Relaxed structures from a DFT study of an As dangling bond (backed by one As, one Ga and one In) near the interface of Al2O3 on As-terminated In0.5Ga0.5As(001)

They can include metastable forms and reference structures, such as a clean host or a free molecule. Learned potentials proposed many of the starting structures, and made any amorphous part.

A reaction's end (Al58As56Ga24H5In24O82, net moment 1 μB), relaxed in r2SCAN:
249
Lattice="11.849 0 0 0 11.7451 0 -0.5169 -0.4714 31.2563" pbc="T T T"
As 1.106 0.89 0.243
As 7.898 2.123 0.241
As 4.122 4.764 0.199
As 0.65 6.299 0.212
As 8.139 7.771 0.217
As 10.564 4.744 0.305
As 9.567 9.861 0.306
H 5.216 5.807 0.377
H 11.811 7.633 0.512
As 3.471 9.383 0.664
In 5.818 8.725 1.509
In 11.787 2.792 1.584
Ga 2.75 11.543 1.604
Ga 8.533 0.061 1.693
In 5.724 3.025 1.677
Ga 9.014 5.972 1.789
Ga 2.624 5.785 1.895
In 11.361 9.125 2.094
As 4.162 1.367 3.035
As 10.081 1.416 3.112
As 7.403 4.48 3.108
As 4.189 7.243 3.182
As 7.297 10.19 3.156
As 1.422 4.174 3.279
As 1.455 10.253 3.334
As 10.151 7.299 3.472
In 5.717 -0.046 4.625
Ga 8.699 2.889 4.57
In 11.61 -0.031 4.717
Ga 2.868 2.78 4.666
In 5.722 5.762 4.692
Ga 2.818 8.677 4.688
In 11.757 5.702 4.779
Ga 8.661 8.771 4.751
As 7.354 1.404 6.08
As 10.04 4.289 6.146
As 4.154 10.203 6.128
As 1.448 1.377 6.151
As 4.184 4.245 6.168
As 1.471 7.235 6.184
As 7.292 7.272 6.163
As 10.053 10.21 6.189
Ga 2.784 -0.116 7.624
Ga 8.689 -0.056 7.602
In 5.777 2.8 7.648
In 11.677 2.841 7.615
Ga 2.811 5.738 7.613
Ga 8.682 5.792 7.603
In 11.671 8.7 7.63
In 5.726 8.749 7.652
As 4.159 1.335 9.107
As 10.075 1.364 9.068
As 1.423 4.312 9.083
As 7.341 4.324 9.095
As 4.147 7.211 9.073
As 10.05 7.236 9.089
As 1.426 10.166 9.098
As 7.348 10.221 9.091
Ga 2.787 2.832 10.537
Ga 8.728 2.846 10.523
Ga 2.776 8.648 10.546
In 5.764 -0.105 10.619
In 11.665 -0.104 10.554
In 11.628 5.737 10.559
In 5.712 5.762 10.585
Ga 8.698 8.738 10.563
As 1.394 1.408 11.995
As 7.376 1.434 12.027
As 1.371 7.199 12.009
As 7.314 7.251 12.012
As 4.187 10.071 11.996
As 10.086 10.188 12.045
As 10.08 4.23 12.052
As 4.132 4.263 12.061
Ga 2.796 -0.139 13.308
Ga 8.66 5.73 13.413
Ga 8.767 0 13.487
Ga 2.674 5.69 13.486
In -0.186 8.675 13.52
In -0.164 2.808 13.61
In 5.796 2.86 13.569
In 5.755 8.657 13.607
As 4.14 1.259 14.795
As 1.432 10.269 14.823
As 4.01 7.127 14.936
As 9.975 7.153 14.881
As 7.42 10.287 14.893
As 10.131 1.354 15.149
As 1.392 4.263 15.145
As 7.322 4.435 15.064
Ga 8.785 8.793 16.324
Ga 2.851 8.869 16.277
In 5.631 -0.189 16.375
Ga 2.78 2.529 16.42
Ga 8.702 2.941 16.476
In 11.524 5.789 16.497
In -0.088 -0.222 16.626
In 5.514 5.726 16.587
As 0.761 7.98 17.503
As 6.586 7.976 17.512
H 8.427 0.331 17.729
As 2.12 0.588 17.799
As 7.322 1.371 17.767
As 4.552 3.521 17.765
As 10.647 9.471 17.936
As 4.673 9.608 17.863
As 9.986 4.495 18.243
H 1.093 7.7 18.955
Al 2.993 3.945 19.451
O 9.585 -0.269 19.74
O 1.389 4.652 19.757
O 6.861 5.884 19.821
Al -0.177 3.723 19.871
Al 6.904 7.828 19.911
O -0.009 1.934 19.98
Al 8.618 5.692 19.968
Al 1.569 1.033 20.11
Al 7.464 1.731 20.201
O 6.925 9.598 20.193
O 4.502 0.347 20.302
O 8.764 7.467 20.388
Al 10.397 1.013 20.507
O 9.139 2.307 20.519
Al 8.315 10.652 20.532
O 3.803 5.152 20.572
Al 5.604 10.806 20.606
O 2.735 2.488 20.664
O 6.095 2.786 20.699
Al 4.496 1.956 20.76
O 7.105 0.153 20.942
Al 5.46 5.732 20.881
Al 2.103 5.827 21.059
O 5.432 7.5 21.083
O 1.147 -0.149 21.309
O 2.602 7.503 21.426
O 11.127 3.866 21.583
O 8.727 4.931 21.59
O 0.361 6.371 21.625
Al 9.834 8.227 21.653
O -0.326 8.879 21.872
O 9.112 9.846 21.887
Al 9.341 3.3 22.011
Al 4.117 8.302 22.009
O 4.708 10.02 21.996
O 10.502 0.681 22.276
O 6.236 5.112 22.402
Al 1.046 7.824 22.435
Al 0.631 10.39 22.416
O 4.415 2.639 22.492
Al 6.181 3.31 22.457
O 1.968 4.737 22.507
O 7.794 2.527 22.634
Al 2.699 3.168 22.731
Al 0.166 4.962 22.651
Al 7.927 5.869 22.915
O 9.273 7.141 22.972
O 1.904 9.361 23.062
Al 9.728 10.802 23.248
O 1.221 2.388 23.299
Al 11.404 1.762 23.366
Al 4.792 10.955 23.561
O 5.899 0.724 23.738
O 10.103 2.944 23.66
O 4.084 7.697 23.712
O 11.393 10.713 23.872
O 8.466 0.001 24.009
Al 7.483 1.464 24.022
O 3.535 0.495 24.087
O 1.189 7.251 24.144
O 7.09 7.023 24.228
O 6.122 3.132 24.307
O 11.421 5.124 24.341
O 6.124 9.971 24.343
Al 4.639 1.916 24.411
O 8.319 4.819 24.374
O 9.027 9.42 24.529
O 3.224 3.277 24.59
Al 8.802 7.699 24.603
Al 2.563 8.543 24.573
Al 5.39 7.176 24.768
O 3.762 9.948 24.834
Al 9.946 4.213 24.901
O -0.025 1.351 25.041
Al 7.69 10.441 24.96
Al 6.676 4.621 25.09
Al 1.512 2.362 25.189
O 5.11 5.467 25.233
Al 0.804 5.989 25.384
Al -0.168 -0.338 25.504
Al 3.006 -0.313 25.642
O 7.91 1.63 25.82
Al 3.606 4.6 25.769
O 2.492 5.897 25.948
O 9.608 6.964 25.917
O 1.378 10.704 25.902
Al 5.295 9.84 25.974
O 4.956 1.921 26.231
O 1.01 3.715 26.189
O 2.462 1.294 26.254
O 5.322 8.079 26.299
O 2.234 8.407 26.326
O 9.856 3.389 26.451
O 10.342 -0.004 26.606
O 7.042 10.281 26.582
Al 9.53 1.58 26.686
Al 6.563 2.314 26.738
O 6.806 4.082 26.736
O 4.371 11.087 26.877
O 0.286 6.604 27.054
Al 10.552 7.609 27.211
O 11.201 9.243 27.198
Al 1.162 9.562 27.344
O 3.572 3.832 27.4
Al 3.529 2.021 27.482
Al 2.241 6.984 27.471
Al 1.126 3.626 27.939
Al 5.245 7.616 28.033
O 3.888 6.51 28.237
Al 7.646 10.063 28.241
Al 9.697 3.709 28.298
Al 6.767 4.827 28.334
O 8.368 8.501 28.311
Al 10.649 10.644 28.308
O 0.561 11.127 28.326
O 6.879 2.033 28.413
O 9.363 1.963 28.441
O 6.616 6.568 28.387
O 1.874 2.127 28.574
O 11.373 4.136 28.58
O 1.77 5.236 28.636
Al 4.739 11.221 28.637
O 8.945 11.196 28.632
O 8.467 4.91 28.738
O 1.82 8.415 28.664
O 10.277 6.784 28.768
O 4.718 9.129 28.785
O 4.436 1.346 28.88
Al 3.647 4.864 28.928
Al -0.03 5.839 28.943
Al 8.422 6.887 29.032
O 6.491 11.185 29.036
Al 7.978 0.835 29.203
O 5.423 4.102 29.219
O 3.017 11.024 29.234
Al 1.606 0.456 29.3
Al 3.088 9.258 29.596
Al 5.653 2.353 29.678
O 10.732 9.786 29.92
H -0.505 10.261 30.516

A reaction's end (Al58As56Ga24H5In24O82, net moment 1 μB), relaxed in r2SCAN:
249
Lattice="11.849 0 0 0 11.7451 0 -0.5169 -0.4714 31.2563" pbc="T T T"
As 1.022 0.861 0.179
As 4.083 4.686 0.191
As 7.889 2.043 0.26
As 8.044 7.678 0.272
As 9.385 9.752 0.293
As 10.566 4.835 0.389
H 5.172 5.721 0.436
As 0.56 6.553 0.5
As 3.924 9.87 0.663
In 11.669 2.759 1.575
In 5.701 2.905 1.642
In 5.899 8.544 1.709
Ga 2.494 5.672 1.837
In 11.329 8.73 1.77
Ga 8.547 11.526 1.806
Ga 2.559 11.608 1.755
Ga 8.92 5.912 1.875
As 9.993 1.347 3.107
As 4.077 1.357 3.085
As 7.314 4.393 3.116
As 4.025 7.186 3.13
As 1.267 10.067 3.202
As 1.337 4.094 3.292
As 7.193 10.137 3.343
As 10.057 7.277 3.518
Ga 8.622 2.818 4.585
In 11.548 11.613 4.645
Ga 2.781 2.751 4.71
In 5.65 5.739 4.654
Ga 2.694 8.654 4.656
In 5.573 11.647 4.699
In 11.653 5.647 4.761
Ga 8.605 8.724 4.829
As 1.363 1.284 6.129
As 7.27 1.351 6.095
As 4.115 4.238 6.161
As 9.963 4.224 6.154
As 1.388 7.178 6.165
As 7.209 7.209 6.184
As 4.022 10.131 6.153
As 10.015 10.177 6.214
Ga 8.63 -0.097 7.61
In 5.713 2.782 7.644
In 11.614 2.771 7.597
Ga 2.74 5.712 7.614
Ga 8.607 5.729 7.61
In 11.62 8.653 7.637
Ga 2.688 11.579 7.644
In 5.644 8.697 7.655
As 4.094 1.3 9.091
As 10.014 1.323 9.077
As 1.358 4.259 9.064
As 7.277 4.279 9.115
As 4.076 7.17 9.088
As 9.986 7.188 9.082
As 1.356 10.116 9.126
As 7.282 10.173 9.082
Ga 2.733 2.797 10.529
Ga 8.678 2.808 10.531
In 11.577 5.696 10.546
In 5.71 -0.133 10.604
In 11.603 -0.139 10.567
In 5.655 5.73 10.593
Ga 2.722 8.611 10.564
Ga 8.642 8.696 10.556
As 1.35 1.373 11.994
As 7.328 1.394 12.026
As 1.32 7.154 12.013
As 7.266 7.216 12.015
As 4.144 10.042 11.995
As 10.03 10.147 12.047
As 4.082 4.223 12.062
As 10.039 4.194 12.052
Ga 2.76 -0.164 13.309
Ga 8.626 5.7 13.407
Ga 8.725 -0.032 13.487
Ga 2.638 5.657 13.488
In 11.623 8.647 13.516
In -0.196 2.782 13.609
In 5.763 2.832 13.566
In 5.718 8.636 13.607
As 4.114 1.231 14.795
As 1.399 10.239 14.821
As 3.979 7.099 14.935
As 9.939 7.125 14.876
As 7.384 10.263 14.898
As 10.104 1.322 15.145
As 1.366 4.234 15.146
As 7.298 4.406 15.06
Ga 2.829 8.849 16.275
Ga 8.755 8.767 16.316
In 5.602 -0.212 16.387
Ga 2.767 2.509 16.42
Ga 8.684 2.913 16.469
In 11.507 5.775 16.482
In -0.108 -0.243 16.63
In 5.5 5.711 16.58
As 0.734 7.963 17.501
As 6.567 7.959 17.514
H 8.419 0.304 17.729
As 4.561 3.498 17.75
As 2.115 0.564 17.79
As 7.315 1.346 17.777
As 10.617 9.449 17.927
As 4.648 9.582 17.87
As 9.996 4.488 18.244
H 1.057 7.668 18.952
Al 3.034 3.954 19.45
O 9.642 -0.236 19.737
O 1.434 4.67 19.756
O 6.904 5.897 19.823
Al -0.139 3.751 19.857
Al 6.946 7.846 19.906
O 0.031 1.966 19.972
Al 8.658 5.706 19.971
Al 1.603 1.059 20.093
Al 7.504 1.742 20.203
O 6.977 9.623 20.168
O 4.57 0.36 20.307
O 8.806 7.483 20.394
Al 10.44 1.05 20.507
O 9.172 2.334 20.523
Al 8.377 10.667 20.514
O 3.854 5.164 20.564
Al 5.676 10.832 20.631
O 2.778 2.494 20.651
O 6.137 2.796 20.712
Al 4.535 1.97 20.768
Al 5.506 5.753 20.884
O 7.175 0.166 20.965
Al 2.164 5.843 21.052
O 5.489 7.522 21.09
O 1.183 -0.111 21.301
O 2.674 7.52 21.413
O 11.17 3.889 21.575
O 8.771 4.954 21.598
O 0.428 6.4 21.617
Al 9.891 8.242 21.652
O -0.262 8.903 21.858
O 9.168 9.863 21.876
Al 9.384 3.325 22.017
Al 4.178 8.33 22.014
O 4.791 10.043 22.017
O 10.538 0.727 22.28
O 6.278 5.133 22.407
Al 1.127 7.865 22.401
Al 0.699 10.415 22.398
O 4.45 2.662 22.5
Al 6.225 3.331 22.465
O 2.015 4.752 22.505
Al 0.214 4.986 22.628
O 7.844 2.554 22.65
Al 2.741 3.187 22.763
Al 7.97 5.895 22.919
O 9.334 7.157 22.977
O 1.996 9.406 23.03
Al 9.783 10.829 23.227
O 1.269 2.398 23.329
Al 11.444 1.8 23.374
Al 4.868 10.981 23.579
O 5.954 0.756 23.738
O 10.157 2.993 23.672
O 4.147 7.722 23.716
O 11.451 10.737 23.84
O 8.535 0.017 24.023
Al 7.541 1.474 24.019
O 3.598 0.519 24.104
O 1.277 7.328 24.111
O 7.142 7.056 24.224
O 6.158 3.161 24.312
O -0.361 5.167 24.318
Al 4.692 1.946 24.422
O 8.363 4.847 24.383
O 6.209 10.018 24.375
O 9.11 9.428 24.527
O 3.264 3.292 24.616
Al 8.864 7.708 24.615
Al 2.637 8.589 24.575
Al 5.445 7.191 24.775
O 3.845 9.971 24.843
Al 10.006 4.276 24.911
Al 7.786 10.449 24.989
O -0.007 1.371 25.057
Al 6.728 4.633 25.108
Al 1.55 2.368 25.227
O 5.164 5.487 25.259
Al 0.86 6.082 25.312
Al -0.11 -0.328 25.465
Al 3.083 -0.294 25.646
O 7.959 1.652 25.815
Al 3.654 4.619 25.787
O 1.444 10.692 25.823
O 2.519 5.893 25.93
O 9.643 6.943 25.934
Al 5.387 9.853 25.994
O 4.995 1.962 26.249
O 1.019 3.68 26.239
O 2.507 1.289 26.287
O 5.38 8.092 26.307
O 2.348 8.423 26.361
O 9.91 3.425 26.455
O 10.363 -0.017 26.562
Al 9.589 1.609 26.647
O 7.157 10.258 26.615
Al 6.613 2.32 26.754
O 6.859 4.087 26.753
O 0.357 6.706 26.899
O 4.457 11.101 26.884
Al 10.643 7.56 27.215
O 11.264 9.242 27.176
Al 1.232 9.573 27.27
O 3.584 3.872 27.431
Al 3.567 2.056 27.509
Al 2.182 6.948 27.478
Al 1.136 3.67 27.973
Al 5.249 7.605 28.029
Al 10.733 10.708 28.156
O 0.63 11.213 28.205
Al 9.729 3.702 28.294
Al 6.8 4.841 28.347
O 3.867 6.528 28.264
O 8.482 8.447 28.288
Al 7.765 10.016 28.284
O 9.415 1.942 28.408
O 6.94 2.017 28.421
O 6.636 6.577 28.387
O 1.928 2.174 28.605
Al 4.813 11.248 28.641
O -0.459 4.096 28.695
O 8.512 4.924 28.739
O 1.716 5.307 28.69
O 1.775 8.481 28.705
O 9.082 11.145 28.72
O 10.393 6.76 28.81
O 4.74 9.124 28.788
O 4.498 1.355 28.885
Al 3.674 4.878 28.972
O 6.581 11.16 29.016
Al 8.482 6.863 29.051
Al 8.033 0.8 29.218
O 5.465 4.108 29.232
O 3.056 11.047 29.217
Al 1.645 0.494 29.272
Al -0.06 5.725 29.348
Al 3.12 9.281 29.554
Al 5.726 2.358 29.702
H 0.059 9.143 29.671
O 11.122 9.709 29.786
H -0.475 10.366 30.513

A reaction's end (Al58As56Ga24H5In24O82, net moment 1 μB), relaxed in r2SCAN:
249
Lattice="11.849 0 0 0 11.7451 0 -0.5169 -0.4714 31.2563" pbc="T T T"
H 0.215 0.067 0.097
As 4.106 4.72 0.193
As 8.071 7.73 0.237
As 1.291 1.111 0.298
As 7.903 2.096 0.251
As 10.594 4.861 0.37
H 5.216 5.739 0.406
As 0.616 6.538 0.449
As 9.53 9.73 0.44
As 3.438 9.345 0.625
In 5.771 8.673 1.523
Ga 8.482 -0.016 1.674
In 11.651 2.879 1.706
In 5.706 2.967 1.668
Ga 2.752 11.427 1.711
Ga 8.95 5.951 1.844
In 11.542 8.655 1.813
Ga 2.574 5.75 1.858
As 4.132 1.325 3.047
As 10.027 1.338 3.11
As 7.357 4.427 3.12
As 4.151 7.188 3.169
As 7.243 10.152 3.167
As 1.42 4.16 3.315
As 1.322 10.12 3.259
As 10.101 7.287 3.499
Ga 8.66 2.842 4.575
Ga 2.775 8.647 4.645
In 5.679 11.652 4.645
Ga 2.828 2.729 4.69
In 5.687 5.731 4.697
In 11.576 11.618 4.68
In 11.7 5.678 4.785
Ga 8.63 8.754 4.755
As 1.401 1.301 6.13
As 7.318 1.365 6.086
As 10.007 4.237 6.149
As 4.103 10.154 6.119
As 4.152 4.207 6.168
As 1.44 7.207 6.169
As 7.263 7.239 6.161
As 10.016 10.18 6.2
Ga 8.66 -0.086 7.611
In 11.653 2.787 7.602
Ga 2.776 5.709 7.603
Ga 8.651 5.756 7.598
In 5.69 8.71 7.644
In 11.647 8.666 7.626
Ga 2.749 11.587 7.62
In 5.75 2.772 7.652
As 4.129 1.299 9.098
As 10.049 1.332 9.072
As 1.393 4.273 9.067
As 7.315 4.294 9.096
As 4.115 7.176 9.07
As 10.024 7.201 9.082
As 1.397 10.131 9.1
As 7.313 10.185 9.084
Ga 2.764 2.803 10.528
Ga 8.708 2.82 10.522
In 11.607 5.704 10.549
Ga 2.752 8.617 10.545
In 5.739 -0.133 10.614
In 11.642 -0.133 10.556
In 5.687 5.736 10.583
Ga 8.673 8.707 10.554
As 1.375 1.382 11.991
As 7.354 1.407 12.021
As 10.062 4.203 12.049
As 1.349 7.167 12.005
As 7.292 7.225 12.009
As 4.165 10.044 11.992
As 10.062 10.158 12.039
As 4.111 4.233 12.055
Ga 2.78 -0.161 13.305
Ga 8.645 5.707 13.406
Ga 8.749 -0.023 13.481
Ga 2.659 5.664 13.482
In -0.203 8.652 13.512
In -0.178 2.786 13.607
In 5.781 2.838 13.564
In 5.738 8.637 13.603
As 4.128 1.237 14.791
As 1.415 10.248 14.817
As 3.996 7.105 14.931
As 9.959 7.132 14.872
As 7.404 10.269 14.889
As 10.117 1.331 15.144
As 1.381 4.241 15.141
As 7.31 4.414 15.058
Ga 8.771 8.774 16.314
Ga 2.841 8.853 16.269
In 5.62 -0.206 16.378
Ga 2.775 2.511 16.418
Ga 8.693 2.922 16.471
In 11.516 5.776 16.484
In -0.098 -0.239 16.625
In 5.507 5.713 16.582
As 0.748 7.966 17.496
As 6.577 7.963 17.508
H 8.423 0.315 17.733
As 2.116 0.57 17.794
As 7.318 1.355 17.773
As 4.557 3.504 17.754
As 10.632 9.454 17.925
As 4.659 9.591 17.859
As 9.987 4.49 18.238
H 1.074 7.677 18.948
Al 3.012 3.946 19.447
O 9.614 -0.257 19.74
O 1.41 4.658 19.748
O 6.881 5.89 19.817
Al -0.161 3.736 19.858
Al 6.923 7.839 19.905
O 0.005 1.949 19.972
Al 8.636 5.699 19.969
Al 1.58 1.045 20.1
Al 7.478 1.737 20.205
O 6.948 9.613 20.175
O 4.536 0.355 20.302
O 8.78 7.476 20.393
Al 10.415 1.028 20.508
O 9.151 2.318 20.521
Al 8.343 10.659 20.525
O 3.827 5.158 20.561
Al 5.639 10.822 20.62
O 2.752 2.488 20.652
O 6.11 2.792 20.707
Al 4.509 1.963 20.767
Al 5.482 5.743 20.878
O 7.138 0.16 20.957
Al 2.133 5.837 21.045
O 5.46 7.512 21.08
O 1.154 -0.126 21.307
O 2.638 7.515 21.406
O 11.143 3.881 21.57
O 8.747 4.946 21.593
O 0.393 6.389 21.602
Al 9.855 8.236 21.657
O -0.303 8.894 21.86
O 9.129 9.854 21.887
Al 9.358 3.313 22.012
Al 4.147 8.319 22.003
O 4.745 10.036 22.003
O 10.514 0.699 22.28
O 6.254 5.126 22.402
Al 1.085 7.851 22.397
Al 0.649 10.408 22.41
O 4.425 2.656 22.497
Al 6.198 3.325 22.462
O 1.985 4.746 22.496
O 7.813 2.544 22.642
Al 0.184 4.981 22.625
Al 2.712 3.182 22.755
Al 7.947 5.884 22.917
O 9.298 7.154 22.983
O 1.941 9.39 23.035
Al 9.741 10.812 23.247
O 1.235 2.398 23.319
Al 11.417 1.775 23.373
Al 4.819 10.975 23.568
O 5.917 0.747 23.743
O 10.127 2.967 23.661
O 4.114 7.715 23.705
O 11.408 10.719 23.865
O 8.49 0.014 24.021
Al 7.505 1.477 24.025
O 3.556 0.518 24.095
O 1.24 7.284 24.097
O 7.108 7.034 24.23
O 6.137 3.154 24.311
O -0.4 5.15 24.314
Al 4.657 1.94 24.418
O 8.343 4.834 24.376
O 6.153 9.997 24.356
O 9.049 9.428 24.533
O 3.236 3.291 24.606
Al 8.821 7.706 24.62
Al 2.596 8.566 24.556
Al 5.409 7.188 24.771
O 3.788 9.969 24.828
Al 9.978 4.243 24.9
Al 7.721 10.453 24.98
O -0.028 1.355 25.051
Al 6.702 4.638 25.097
Al 1.512 2.368 25.213
O 5.133 5.481 25.245
Al 0.839 6.041 25.32
Al -0.167 -0.338 25.501
Al 3.027 -0.296 25.64
O 7.925 1.649 25.824
Al 3.628 4.616 25.777
O 2.506 5.898 25.925
O 1.394 10.72 25.882
O 9.595 6.963 25.951
Al 5.32 9.854 25.98
O 4.963 1.963 26.243
O 0.994 3.701 26.217
O 2.473 1.3 26.275
O 5.34 8.093 26.299
O 2.28 8.426 26.316
O 9.883 3.411 26.45
O 10.337 -0.007 26.603
O 7.069 10.292 26.599
Al 9.549 1.594 26.679
Al 6.579 2.331 26.746
O 6.833 4.095 26.744
O 0.332 6.664 26.922
O 4.394 11.107 26.873
Al 10.64 7.564 27.196
O 11.22 9.243 27.16
Al 1.175 9.564 27.298
O 3.553 3.867 27.422
Al 3.535 2.057 27.49
Al 2.187 6.982 27.456
Al 1.109 3.675 27.957
Al 5.235 7.622 28.03
O 3.859 6.533 28.241
Al 9.703 3.727 28.28
Al 6.774 4.84 28.342
Al 7.658 10.07 28.268
Al 10.654 10.635 28.284
O 0.563 11.149 28.304
O 6.884 2.046 28.423
O 9.368 1.98 28.431
O 6.604 6.571 28.392
O 8.334 8.5 28.355
O 1.871 2.162 28.588
Al 4.751 11.239 28.632
O 11.365 4.136 28.663
O 8.482 4.932 28.744
O 1.718 5.289 28.687
O 1.787 8.45 28.652
O 8.965 11.199 28.667
O 10.34 6.789 28.789
O 4.714 9.146 28.774
O 4.436 1.364 28.882
Al 3.64 4.895 28.951
Al 8.439 6.891 29.037
O 6.498 11.203 29.039
Al 1.622 0.471 29.228
Al 7.986 0.844 29.205
O 5.429 4.115 29.224
O 3.021 11.045 29.225
Al -0.064 5.781 29.263
Al 3.084 9.271 29.568
Al 5.655 2.367 29.686
O 10.72 9.784 29.861
H -0.353 9.24 30.022
